Relaxed surfaces of ReNaCrSr3Ru2O16 (P-4m2)

Miller indices refer to the conventional cell with roughly a = 7.7 Å, c = 6.7 Å. A slab's termination, or an adsorbate's site, needn't be the most stable one. Unless it was free, the lattice is the bulk crystal's, which may come from another functional.

A (100) slab (2 Cr, 2 Na, 32 O, 2 Re, 4 Ru and 6 Sr atoms), relaxed in r2SCAN with the first 20 atoms held:
48
Lattice="6.6796 0 0 0 7.6064 0 0 0 29.6045" pbc="T T F"
Re 0 0 12.914
Na 3.34 0 12.914
O 1.029 1.384 12.914
O 4.026 2.393 12.914
Sr 1.789 3.803 12.914
Ru 5.079 3.803 12.914
O 4.026 5.214 12.914
O 1.029 6.222 12.914
O 5.651 0 14.298
O 6.237 3.803 14.265
O 2.653 0 15.306
O 2.349 3.803 15.408
Ru 1.6 0 16.717
Sr 4.89 0 16.717
O 0.443 1.351 16.717
O 4.331 2.494 16.717
Sr 0 3.803 16.717
Cr 3.34 3.803 16.717
O 4.331 5.113 16.717
O 0.443 6.255 16.717
O 2.677 0 7.741
O 2.321 3.803 7.878
O 0.356 1.341 8.997
O 0.356 6.265 8.997
Ru 1.545 0 9.055
Sr 4.831 0 9.136
O 4.358 2.492 9.081
Cr 3.348 3.803 9.12
O 4.358 5.114 9.081
Sr 0.035 3.803 9.162
O 2.528 0 10.523
O 2.377 3.803 10.459
O 5.645 0 11.531
O 6.246 3.803 11.566
O 2.331 3.803 18.016
O 2.668 0 18.117
O 5.711 0 19.191
O 6.168 3.803 19.152
Na 3.464 0 20.334
Sr 1.742 3.803 20.424
Re 0.036 0 20.608
O 1.082 1.383 20.649
O 3.958 2.413 20.574
Ru 5.067 3.803 20.567
O 3.958 5.193 20.574
O 1.082 6.224 20.649
O 6.235 3.803 21.864
O 5.675 0 21.959

A (101) slab (3 Cr, 3 Na, 48 O, 3 Re, 6 Ru and 9 Sr atoms, net moment 0.1 μB), relaxed in r2SCAN with the first 24 atoms held:
72
Lattice="7.6064 0 0 0 10.123 0 0 0 29.292" pbc="T T F"
Sr 3.803 1.55 12.719
Na 0 6.611 12.719
O 1.351 1.842 13.052
O 6.255 1.842 13.052
O 2.393 7.064 13.235
O 5.214 7.064 13.235
O 0 9.176 13.542
O 3.803 4.083 13.62
O 0 4.36 13.782
Ru 0 2.606 13.921
Ru 3.803 7.759 14.026
O 3.803 9.538 14.004
Cr 3.803 3.753 15.229
Re 0 8.815 15.229
O 3.803 2.116 15.348
O 0 7.096 15.369
O 0 2.241 15.644
O 3.803 7.508 15.788
O 2.494 4.408 15.973
O 5.113 4.408 15.973
O 1.384 9.494 16.002
O 6.222 9.494 16.002
Sr 0 4.777 16.394
Sr 3.803 9.995 16.573
O 1.451 7.789 7.861
O 6.156 7.789 7.861
Na 0 2.132 8.012
Sr 3.803 7.32 8.038
O 2.33 2.742 8.197
O 5.276 2.742 8.197
O 0 4.901 8.566
Ru 0 8.344 8.674
O 0 0 8.771
O 3.803 9.764 8.76
Ru 3.803 3.286 8.93
O 3.803 5.094 8.956
Re 0 4.49 10.224
O 0 2.757 10.341
Cr 3.803 9.46 10.343
O 0 7.973 10.41
O 3.803 7.802 10.454
O 3.803 3.074 10.708
O 1.385 5.155 11.021
O 6.221 5.155 11.021
O 2.491 10.122 11.081
O 5.115 10.122 11.081
Sr 0 0.345 11.288
Sr 3.803 5.525 11.529
Na 0 0.939 17.595
Sr 3.803 5.989 17.678
O 1.378 6.264 18.024
O 6.228 6.264 18.024
O 2.369 1.355 18.311
O 5.237 1.355 18.311
O 3.803 8.611 18.71
O 0 8.824 18.692
Ru 0 7.038 18.82
O 3.803 3.843 18.96
Ru 3.803 2.033 19.069
O 0 3.646 19.06
Cr 3.803 8.264 20.311
O 3.803 6.601 20.385
O 0 6.793 20.57
O 3.803 1.977 20.838
Re 0 3.328 20.75
O 0 1.61 20.987
O 2.456 8.85 21.038
O 5.151 8.85 21.038
Sr 0 9.24 21.064
Sr 3.803 4.413 21.273
O 1.4 3.989 21.528
O 6.207 3.989 21.528

A (201) slab (4 Cr, 4 Na, 64 O, 4 Re, 8 Ru and 12 Sr atoms, net moment 0.9 μB), relaxed in r2SCAN with the first 50 atoms held:
96
Lattice="7.6064 0 0 0 15.3728 0 0 0 31.1346" pbc="T T F"
O 3.803 10.556 11.936
O 0 1.832 12.574
Cr 3.803 6.825 12.633
Na 0 14.512 12.633
O 3.803 2.325 12.893
O 2.393 15.108 12.973
O 5.214 15.108 12.973
O 2.494 7.686 13.124
O 5.113 7.686 13.124
O 3.803 5.316 13.281
Sr 0 8.173 13.401
Ru 3.803 0.65 13.494
O 0 5.531 13.519
Re 0 2.041 14.286
Sr 3.803 9.727 14.286
O 3.803 12.416 14.31
O 0 12.731 14.373
O 1.351 10.112 14.505
O 6.255 10.112 14.505
O 1.384 2.935 14.795
O 6.222 2.935 14.795
O 0 0.462 14.98
Ru 0 11.118 15.078
O 3.803 0.988 15.241
Sr 3.803 3.596 15.171
Na 0 4.943 15.938
O 0 7.637 15.879
Cr 3.803 12.63 15.938
O 3.803 8.13 16.198
O 2.393 5.54 16.278
O 5.214 5.54 16.278
O 2.494 13.491 16.429
O 5.113 13.491 16.429
O 3.803 11.12 16.586
Sr 0 13.977 16.706
Ru 3.803 6.455 16.799
O 0 11.335 16.825
Sr 3.803 0.159 17.591
O 3.803 2.848 17.615
Re 0 7.846 17.591
O 0 3.163 17.678
O 1.351 0.544 17.81
O 6.255 0.544 17.81
O 1.384 8.74 18.1
O 6.222 8.74 18.1
O 0 6.267 18.285
Ru 0 1.55 18.383
O 3.803 6.792 18.546
Sr 3.803 9.4 18.476
O 0 13.441 19.184
O 3.803 0.865 7.851
O 0 11.41 9.24
Cr 3.803 1.175 9.4
Na 0 8.826 9.633
O 3.803 11.75 9.586
O 2.448 2.107 9.805
O 5.159 2.107 9.805
O 2.312 9.333 9.786
O 5.295 9.333 9.786
Sr 0 2.489 10.154
Ru 3.803 10.111 10.197
O 3.803 15.162 10.25
Re 0 11.721 10.917
O 3.803 6.575 11.035
Sr 3.803 3.972 11.057
O 1.322 4.371 11.12
O 6.285 4.371 11.12
O 0 7.001 11.094
O 1.368 12.694 11.359
O 6.239 12.694 11.359
O 0 10.188 11.728
Ru 0 5.386 11.768
Sr 3.803 13.142 11.758
Cr 3.803 2.999 19.252
Na 0 10.698 19.431
O 3.803 13.778 19.435
O 2.413 11.164 19.697
O 5.193 11.164 19.697
O 2.499 3.873 19.813
O 5.107 3.873 19.813
O 3.803 1.446 19.865
Sr 0 4.403 19.979
O 0 1.804 20.115
Ru 3.803 12.144 20.184
O 0 8.64 20.633
Sr 3.803 5.784 20.727
Re 0 13.692 20.903
O 1.382 6.161 21.246
O 6.224 6.161 21.246
O 1.408 14.56 21.43
O 6.198 14.56 21.43
Sr 3.803 15.071 21.486
O 0 12.146 21.619
Ru 0 7.267 21.714
O 3.803 12.606 21.876
O 0 7.677 23.367

A (112) slab (4 Cr, 4 Na, 64 O, 4 Re, 8 Ru and 12 Sr atoms), relaxed in r2SCAN with the first 40 atoms held:
96
Lattice="10.7571 0 0 0 12.6622 0 0 0 27.0052" pbc="T T F"
O 9.023 0.661 11.545
O 4.453 3.976 11.73
O 4.4 10.242 11.726
O 9.065 7.085 11.775
Ru 8.068 2.083 12.025
Sr 2.689 8.388 11.983
Na 0 5.285 12.084
Cr 5.379 5.285 12.084
Ru 8.068 8.488 12.143
Sr 0 11.617 12.084
Re 5.379 11.617 12.084
Sr 2.689 2.183 12.185
O 4.4 0.329 12.442
O 9.065 3.486 12.393
O 4.453 6.595 12.438
O 9.023 9.91 12.623
O 7.07 1.791 13.446
O 6.304 5.022 13.414
O 1.734 10.377 13.375
O 0.979 7.336 13.531
O 6.357 11.328 13.474
O 0.926 0.98 13.591
O 1.692 4.21 13.56
O 7.112 8.287 13.631
O 3.645 8.754 14.383
O 3.687 2.515 14.612
O 9.778 5.673 14.564
O 9.831 12.069 14.568
Sr 8.068 3.819 14.82
Cr 0 0.716 14.921
Na 5.379 0.716 14.921
Re 0 7.047 14.921
Sr 5.379 7.047 14.921
Ru 2.689 10.176 14.862
Ru 2.689 3.918 14.98
Sr 8.068 10.276 15.023
O 3.687 11.579 15.23
O 9.831 2.026 15.275
O 9.778 8.421 15.279
O 3.645 5.341 15.46
O 0.892 3.941 7.767
O 1.848 7.292 7.837
O 0.594 10.229 7.881
O 1.278 1.198 8.248
Na 2.747 9.599 8.348
O 9.511 2.184 8.548
O 3.362 11.815 8.579
O 3.885 5.317 8.694
Re 10.648 3.423 9.038
O 9.632 8.534 8.971
Ru 2.722 6.584 9.148
Cr 10.6 9.83 9.236
Sr 8.222 0.23 9.316
Ru 2.481 0.485 9.268
O 9.636 4.794 9.439
Sr 5.173 3.513 9.475
Sr 8.157 6.756 9.529
O 3.687 7.99 9.722
O 3.641 1.779 9.808
O 9.685 11.131 9.76
O 0.955 9.564 10.43
O 7.137 2.262 10.49
O 0.792 3.079 10.484
O 1.747 6.284 10.61
O 6.31 5.492 10.724
O 7.083 8.703 10.718
O 6.368 11.966 10.706
O 1.793 0.159 10.891
O 7.173 5.843 16.115
O 0.931 0.509 16.281
O 0.988 6.698 16.301
O 1.703 9.961 16.287
O 7.122 12.38 16.393
O 6.167 2.922 16.521
O 1.758 3.739 16.515
O 6.332 9.101 16.576
O 9.019 4.221 17.2
O 4.309 7.529 17.246
O 9.06 10.676 17.285
Sr 10.553 2.487 17.529
Sr 2.778 11.908 17.476
O 4.254 1.21 17.567
Ru 7.854 5.511 17.739
Sr 2.841 5.771 17.69
Cr 5.22 8.832 17.77
Ru 8.094 12.083 17.856
Re 5.266 2.581 17.969
O 4.248 10.125 18.034
O 9.258 0.688 18.308
O 8.729 6.841 18.439
O 4.126 3.816 18.461
O 6.645 4.792 18.748
Na 8.128 9.062 18.652
O 5.974 8.436 19.124
O 6.266 2.057 19.239
O 7.219 11.379 19.169

A (111) slab (3 Cr, 3 Na, 48 O, 3 Re, 6 Ru and 9 Sr atoms, net moment 0.5 μB), relaxed in r2SCAN with the first 34 atoms held:
72
Lattice="10.123 0 0 4.4075 9.1131 0 0 0 29.7217" pbc="T T F"
O 5.763 1.617 12.089
Ru 7.517 1.54 12.206
O 8.281 3.147 12.224
Sr 4.535 6.019 12.324
O 10.123 7.442 12.545
O 3.059 3.915 12.95
O 5.037 8.352 13.18
Re 1.308 0.82 13.297
Sr 8.573 5.377 13.297
O 3.027 0.743 13.414
O 7.882 0.592 13.643
O 6.04 4.881 14.049
Sr 5.346 0.179 14.269
Ru 2.364 4.657 14.388
O 10.708 4.669 14.37
O 3.059 6.27 14.504
O 10.752 1.55 14.704
O 8.281 7.24 14.925
O 5.715 2.492 15.292
Cr 6.369 3.995 15.391
Na 13.635 8.551 15.391
O 8.007 3.929 15.491
O 2.615 3.687 15.858
O 11.07 8.098 16.078
O 5.763 7.966 16.279
O 3.874 0.383 16.413
Ru 7.517 7.889 16.395
Sr 10.25 3.254 16.514
O 5.715 4.677 16.734
O 8.774 1.151 17.14
O 10.752 5.588 17.369
Sr 4.166 2.613 17.486
Re 11.431 7.169 17.486
O 13.15 7.092 17.603
O 5.195 4.864 7.769
O 5.061 2.2 8.527
O 7.481 6.99 8.79
Re 5.663 3.74 8.97
O 7.409 3.649 9.103
Sr 12.965 8.076 9.481
O 10.565 7.604 9.877
Sr 9.548 3.098 10.233
O 4.953 7.446 10.17
Ru 6.785 7.577 10.233
O 4.894 4.17 10.482
O 2.72 0.147 10.585
O 8.321 0.997 10.643
O 10.117 5.227 11.105
Cr 10.781 6.735 11.231
Na 3.689 2.147 11.408
O 12.435 6.648 11.354
O 7.006 6.481 11.64
O 0.883 1.81 11.933
O 7.864 6.922 17.802
O 1.647 2.277 18.309
Sr 5.376 6.48 18.506
Ru 8.162 1.882 18.625
O 6.376 2.104 18.553
O 9.009 3.419 18.815
O 10.796 7.939 18.896
O 3.982 4.421 19.13
O 5.653 8.83 19.174
O 3.649 0.936 19.428
Cr 1.991 1.124 19.471
O 8.207 0.912 20.093
Na 10.942 3.785 20.173
Sr 5.755 0.813 20.517
O 1.528 1.712 20.89
Ru 4.161 4.435 20.923
O 5.202 5.845 20.989
O 4.979 2.964 21.431
O 2.552 4.692 21.508

A (212) slab (5 Cr, 5 Na, 80 O, 5 Re, 10 Ru and 15 Sr atoms, net moment 1.6 μB), relaxed in r2SCAN with the first 74 atoms held:
120
Lattice="10.123 0 0 4.4075 16.0194 0 0 0 31.6946" pbc="T T F"
O 10.752 2.522 11.985
O 8.281 13.267 12.424
O 11.07 11.83 12.466
O 5.763 11.755 12.694
Sr 5.346 3.713 12.791
Ru 7.517 11.711 12.827
O 10.752 5.151 12.852
Cr 6.369 7.69 12.876
O 13.182 14.199 12.924
Sr 8.573 15.7 12.876
O 8.007 7.653 12.989
O 5.715 6.213 13.173
O 2.615 7.515 13.407
O 6.04 15.418 13.732
O 8.774 0.858 13.808
O 3.874 1.905 13.96
O 5.715 8.7 13.994
Na 9.227 3.292 14.068
Re 11.431 11.302 14.068
O 10.708 15.297 14.097
Ru 12.487 15.29 14.117
Sr 10.25 7.269 14.153
O 13.15 11.258 14.201
O 10.752 9.745 14.368
O 7.882 11.172 14.462
O 6.662 3.034 14.85
O 3.874 4.471 14.807
O 1.355 2.959 15.077
Ru 3.11 2.915 15.21
Sr 5.346 10.937 15.174
O 10.752 12.374 15.236
O 8.774 5.403 15.307
Sr 4.166 6.904 15.259
Cr 6.369 14.914 15.259
O 8.007 14.876 15.373
O 5.715 13.437 15.556
O 12.738 14.738 15.79
O 11.755 6.622 16.115
O 8.774 8.082 16.191
O 3.874 9.128 16.343
O 5.715 15.924 16.377
Re 7.023 2.506 16.451
O 6.3 6.501 16.48
Ru 8.079 6.494 16.501
Na 9.227 10.516 16.451
Sr 10.25 14.492 16.536
O 8.742 2.462 16.584
O 6.345 0.949 16.751
O 3.475 2.376 16.845
O 6.662 10.258 17.233
O 3.874 11.695 17.19
O 11.478 10.183 17.46
Sr 0.939 2.141 17.557
O 6.345 3.578 17.619
Cr 1.962 6.118 17.643
Ru 3.11 10.139 17.593
Sr 4.166 14.127 17.643
O 8.774 12.626 17.69
O 3.6 6.08 17.756
O 1.308 4.641 17.94
O 8.331 5.942 18.173
O 11.755 13.845 18.498
O 8.774 15.305 18.574
O 9.589 0.332 18.727
Na 4.82 1.72 18.834
O 11.431 7.128 18.76
Re 7.023 9.729 18.834
Sr 5.843 5.696 18.919
O 6.3 13.725 18.863
Ru 8.079 13.718 18.884
O 8.742 9.685 18.967
O 6.345 8.173 19.134
O 3.475 9.599 19.228
O 9.589 2.899 19.573
O 5.665 14.151 7.634
O 7.902 13.157 9.011
O 6.045 0.99 9.118
Re 6.222 13.596 9.138
O 5.306 12.208 9.589
O 11.007 4.547 10.095
O 6.022 14.862 10.336
Cr 6.367 0.495 10.58
Sr 9.727 12.645 10.574
O 2.86 6.676 10.723
O 7.991 0.386 10.783
Na 5.198 10.29 10.937
O 10.03 15.032 10.868
O 5.932 8.199 11.408
O 3.05 9.553 11.402
O 8.217 10.823 11.472
O 5.687 1.537 11.707
Re 1.333 4.087 11.662
Ru 2.404 7.984 11.704
O 10.794 8.105 11.698
Sr 0.023 0.045 11.813
O 3.056 3.958 11.8
O 7.054 1.483 19.606
O 4.467 3.812 19.944
Sr 11.017 9.264 19.874
O 6.3 10.844 19.947
Ru 8.749 1.332 19.974
Sr 10.062 5.28 19.965
Cr 12.069 13.251 19.986
O 13.729 13.218 20.124
O 11.402 11.723 20.208
O 8.078 13.262 20.721
O 4.647 6.297 20.98
Na 4.983 8.463 21.02
Sr 5.729 12.977 20.998
O 2.036 5.007 21.09
O 9.512 7.477 21.083
O 11.379 14.103 21.197
Ru 3.768 4.738 21.319
O 9.114 0.764 21.549
O 7.1 8.991 21.871
Sr 9.857 12.373 21.929
O 9.791 10.002 22.008
Ru 8.739 8.529 22.326
O 4.159 4.076 22.837
O 8.876 7.98 23.929

A (110) slab (2 Cr, 2 Na, 32 O, 2 Re, 4 Ru and 6 Sr atoms), relaxed in r2SCAN with the first 20 atoms held:
48
Lattice="6.6796 0 0 0 10.7571 0 0 0 28.0618" pbc="T T F"
O 6.237 3.645 12.324
O 0.443 7.112 12.324
O 4.026 1.692 12.366
O 2.653 9.065 12.366
O 1.029 0.979 13.079
O 2.349 4.453 13.132
O 4.331 6.304 13.132
O 5.651 9.778 13.079
Re 0 0 14.057
Na 3.34 0 14.057
Sr 0 5.379 14.057
Cr 3.34 5.379 14.057
O 5.651 0.979 15.036
O 4.331 4.453 14.983
O 2.349 6.304 14.983
O 1.029 9.778 15.036
O 2.653 1.692 15.749
O 4.026 9.065 15.749
O 0.443 3.645 15.791
O 6.237 7.112 15.791
O 5.683 4.409 7.61
O 1.01 6.355 7.619
Re 0.003 5.381 8.599
Na 3.341 5.381 9.105
O 1.071 4.394 9.575
O 5.609 6.364 9.573
O 6.253 1.688 10.431
O 3.969 3.582 10.362
O 2.71 7.173 10.364
O 0.427 9.068 10.43
Ru 5.12 2.645 11.348
Ru 1.559 8.112 11.348
Sr 1.772 2.753 11.413
Sr 4.908 8.005 11.413
Sr 4.884 2.7 16.727
Sr 1.796 8.057 16.727
Ru 1.613 2.699 16.755
Ru 5.067 8.058 16.755
O 0.393 1.816 17.74
O 2.682 3.714 17.669
O 3.998 7.043 17.668
O 6.287 8.941 17.74
O 4.299 1 18.467
O 2.38 9.757 18.468
Sr 0 0 19.294
Cr 3.339 0 19.394
O 2.262 0.816 20.297
O 4.417 9.942 20.299

A (212) slab (5 Cr, 5 Na, 80 O, 5 Re, 10 Ru and 15 Sr atoms, net moment 0.3 μB), relaxed in r2SCAN with the first 64 atoms held:
120
Lattice="10.123 0 0 4.4075 16.0194 0 0 0 30.6398" pbc="T T F"
O 10.752 2.522 11.985
O 7.882 3.948 12.079
O 8.281 13.267 12.424
O 11.07 11.83 12.466
O 5.763 11.755 12.694
Sr 5.346 3.713 12.791
Ru 7.517 11.711 12.827
O 10.752 5.151 12.852
Cr 6.369 7.69 12.876
O 13.182 14.199 12.924
Sr 8.573 15.7 12.876
O 8.007 7.653 12.989
O 5.715 6.213 13.173
O 2.615 7.515 13.407
O 6.04 15.418 13.732
O 8.774 0.858 13.808
O 3.874 1.905 13.96
O 5.715 8.7 13.994
Na 9.227 3.292 14.068
Re 11.431 11.302 14.068
O 10.708 15.297 14.097
Ru 12.487 15.29 14.117
Sr 10.25 7.269 14.153
O 13.15 11.258 14.201
O 10.752 9.745 14.368
O 7.882 11.172 14.462
O 6.662 3.034 14.85
O 3.874 4.471 14.807
O 1.355 2.959 15.077
Ru 3.11 2.915 15.21
Sr 5.346 10.937 15.174
O 10.752 12.374 15.236
O 8.774 5.403 15.307
Sr 4.166 6.904 15.259
Cr 6.369 14.914 15.259
O 8.007 14.876 15.373
O 5.715 13.437 15.556
O 12.738 14.738 15.79
O 11.755 6.622 16.115
O 8.774 8.082 16.191
O 3.874 9.128 16.343
O 5.715 15.924 16.377
Re 7.023 2.506 16.451
O 6.3 6.501 16.48
Ru 8.079 6.494 16.501
Na 9.227 10.516 16.451
Sr 10.25 14.492 16.536
O 8.742 2.462 16.584
O 6.345 0.949 16.751
O 3.475 2.376 16.845
O 6.662 10.258 17.233
O 3.874 11.695 17.19
O 11.478 10.183 17.46
Sr 0.939 2.141 17.557
O 6.345 3.578 17.619
Cr 1.962 6.118 17.643
Ru 3.11 10.139 17.593
Sr 4.166 14.127 17.643
O 8.774 12.626 17.69
O 3.6 6.08 17.756
O 1.308 4.641 17.94
O 8.331 5.942 18.173
O 11.755 13.845 18.498
O 8.774 15.305 18.574
O 5.389 13.724 7.606
O 6.033 0.962 9.065
O 7.537 12.81 9.128
Re 5.846 13.198 9.154
O 8.246 3.27 9.354
O 4.903 11.768 9.546
Sr 4.591 9.287 9.913
O 10.992 4.628 10.1
O 8.176 6.105 10.104
O 3.05 7.535 10.34
O 5.518 14.444 10.317
O 5.869 4.482 10.379
Ru 7.616 4.452 10.395
Cr 6.306 0.425 10.523
Sr 9.632 12.691 10.581
O 7.916 0.17 10.755
Sr 8.564 8.353 10.759
O 9.858 14.995 10.756
O 6.133 8.256 11.298
O 8.222 10.796 11.388
O 3.056 9.907 11.563
O 5.659 1.432 11.668
Re 1.304 4.097 11.657
O 10.678 8.373 11.713
Sr 10.079 0.172 11.814
O 3.021 4.05 11.778
Ru 2.342 8.225 11.813
Na 3.663 12.122 12.069
O 9.466 0.497 18.644
O 6.272 13.726 18.733
Sr 5.736 5.595 18.844
O 11.424 7.08 18.764
Re 6.997 9.764 18.866
Ru 7.988 13.755 18.914
O 8.72 9.817 19.107
O 6.376 8.168 19.207
O 3.518 9.744 19.239
Sr 10.467 11.68 19.412
Na 5.446 1.289 19.621
O 10.071 2.821 19.684
O 7.449 2.43 19.871
Sr 10.1 5.167 19.881
O 6.253 10.814 19.975
Ru 8.892 1.451 20.058
O 4.413 3.746 20.089
Cr 12.19 14.28 20.079
O 13.776 14.093 20.167
O 8.601 12.952 20.346
O 11.758 15.856 20.358
Na 4.473 8.449 20.733
O 4.657 6.271 20.973
O 11.459 13.196 21.045
O 2.029 5.09 21.172
Ru 3.744 4.763 21.388
O 9.403 1.038 21.618
O 4.179 4.212 22.931

A (210) slab (4 Cr, 4 Na, 64 O, 4 Re, 8 Ru and 12 Sr atoms), relaxed in r2SCAN with the first 64 atoms held:
96
Lattice="6.6796 0 0 0 17.0085 0 0 0 33.1168" pbc="T T F"
Ru 1.6 5.103 12.34
Sr 4.89 5.103 12.34
Re 0 13.607 12.34
Na 3.34 13.607 12.34
O 6.237 9.601 12.832
O 2.349 1.115 12.87
O 0.443 3.894 12.944
O 1.029 12.369 12.959
O 4.026 11.467 13.41
O 4.331 2.872 13.455
O 2.653 5.733 13.602
O 5.651 14.226 13.578
Sr 0 1.701 14.041
Cr 3.34 1.701 14.041
Sr 1.789 10.205 14.041
Ru 5.079 10.205 14.041
O 5.651 6.184 14.503
O 2.653 14.677 14.48
O 4.331 0.53 14.626
O 4.026 8.943 14.672
O 1.029 8.042 15.122
O 0.443 16.516 15.137
O 2.349 2.286 15.212
O 6.237 10.809 15.249
Re 0 6.803 15.742
Na 3.34 6.803 15.742
Ru 1.6 15.308 15.742
Sr 4.89 15.308 15.742
O 6.237 2.797 16.234
O 2.349 11.32 16.271
O 0.443 14.099 16.346
O 1.029 5.565 16.361
O 4.026 4.663 16.811
O 4.331 13.077 16.857
O 5.651 7.422 16.98
O 2.653 15.938 17.003
Sr 1.789 3.402 17.442
Ru 5.079 3.402 17.442
Sr 0 11.906 17.442
Cr 3.34 11.906 17.442
O 2.653 7.873 17.881
O 5.651 16.389 17.905
O 4.331 10.735 18.028
O 4.026 2.14 18.073
O 1.029 1.238 18.524
O 0.443 9.713 18.539
O 2.349 12.491 18.613
O 6.237 4.006 18.651
Re 0 0 19.143
Na 3.34 0 19.143
Ru 1.6 8.504 19.143
Sr 4.89 8.504 19.143
O 6.237 13.003 19.636
O 2.349 4.517 19.673
O 0.443 7.296 19.747
O 1.029 15.77 19.762
O 4.026 14.868 20.213
O 4.331 6.274 20.258
O 5.651 0.619 20.381
O 2.653 9.135 20.405
Sr 0 5.103 20.844
Cr 3.34 5.103 20.844
Sr 1.789 13.607 20.844
Ru 5.079 13.607 20.844
O 5.608 2.787 7.657
O 0.944 4.652 8.195
Re 6.64 3.424 8.864
Na 3.334 3.215 9.34
O 6.21 16.349 9.443
O 1.045 2.196 9.484
O 3.908 1.117 9.974
O 5.592 4.068 10.108
Ru 5.041 16.907 10.61
Sr 1.7 0.048 10.722
O 2.743 4.542 11.097
O 5.668 12.978 11.117
O 3.914 15.666 11.197
O 1.057 14.814 11.675
O 0.477 6.311 11.754
O 6.116 0.563 11.876
O 2.488 1.107 21.267
O 4.01 12.36 21.407
O 4.362 3.953 21.462
O 2.332 5.672 21.969
O 0.329 2.978 22.057
O 6.286 14.143 22.065
Sr 4.798 1.712 22.504
Ru 1.517 1.748 22.592
O 2.34 14.642 23.041
O 0.31 0.58 23.233
O 4.253 16.551 23.62
O 2.642 2.343 23.767
Sr 6.642 15.365 24.125
Cr 3.302 15.323 24.218
O 4.386 14.28 24.838
O 2.227 15.836 25.325

A (102) slab (4 Cr, 4 Na, 64 O, 4 Re, 8 Ru and 12 Sr atoms, net moment 1 μB), relaxed in r2SCAN with the first 42 atoms held:
96
Lattice="7.6064 0 0 0 16.6147 0 0 0 29.0045" pbc="T T F"
O 0 5.943 12.131
Cr 3.803 7.51 12.192
O 0 13.189 12.223
Sr 3.803 15.818 12.192
Sr 3.803 3.405 12.301
Ru 3.803 11.692 12.256
O 1.351 15.996 12.597
O 6.255 15.996 12.597
O 3.803 13.395 12.773
O 2.494 7.909 13.1
O 5.113 7.909 13.1
O 0 10.654 13.336
Sr 0 8.134 13.612
Na 0 4.028 13.721
Re 0 12.335 13.721
Ru 0 16.461 13.657
O 3.803 1.346 13.816
O 3.803 10.92 13.859
O 0 1.561 14.054
O 2.393 4.304 14.35
O 5.214 4.304 14.35
O 1.384 12.749 14.663
O 6.222 12.749 14.663
O 3.803 15.563 14.869
Cr 3.803 0.546 15.25
Sr 3.803 8.853 15.25
O 0 15.593 15.189
Ru 3.803 4.727 15.314
O 0 6.225 15.281
Sr 3.803 13.055 15.359
O 1.351 9.031 15.655
O 6.255 9.031 15.655
O 3.803 6.43 15.831
O 2.494 0.944 16.158
O 5.113 0.944 16.158
O 0 3.69 16.394
Sr 0 1.169 16.67
Ru 0 9.496 16.715
Re 0 5.371 16.779
Na 0 13.678 16.779
O 3.803 3.956 16.917
O 3.803 10.996 16.874
O 3.803 15.069 7.853
O 2.352 1.596 8.367
O 5.254 1.596 8.367
O 3.803 12.629 8.872
Ru 3.803 1.927 9.196
Cr 3.803 14.267 9.213
O 0 3.789 9.322
Sr 3.803 5.947 9.422
Sr 3.803 10.369 9.474
O 1.466 6.581 9.583
O 6.14 6.581 9.583
O 3.803 3.662 9.735
O 2.457 14.687 10.111
O 5.149 14.687 10.111
O 0 1.097 10.259
Ru 0 6.75 10.543
Sr 0 15.271 10.567
Re 0 2.774 10.692
O 3.803 8.242 10.692
O 3.803 1.25 10.854
O 0 8.469 11.075
Na 0 10.694 11.056
O 2.406 11.136 11.261
O 5.201 11.136 11.261
O 1.384 3.139 11.674
O 6.222 3.139 11.674
O 3.803 5.894 11.868
O 0 11.253 17.011
O 2.43 13.768 17.399
O 5.176 13.768 17.399
O 1.428 5.995 17.569
O 6.178 5.995 17.569
O 3.803 8.574 17.958
Sr 3.803 6.205 18.147
Sr 3.803 1.682 18.216
O 0 15.812 18.222
Cr 3.803 10.218 18.325
O 0 8.829 18.377
Ru 3.803 14.229 18.444
O 3.803 15.965 18.635
O 1.402 2.193 18.727
O 6.204 2.193 18.727
O 0 4.622 19.208
O 2.451 10.564 19.175
O 5.155 10.564 19.175
Na 0 6.852 19.377
Sr 0 11.192 19.431
Ru 0 2.868 19.626
O 3.803 13.323 19.883
O 0 13.524 19.923
Re 0 15.284 19.89
O 1.383 15.888 20.681
O 6.224 15.888 20.681
O 0 2.629 21.305
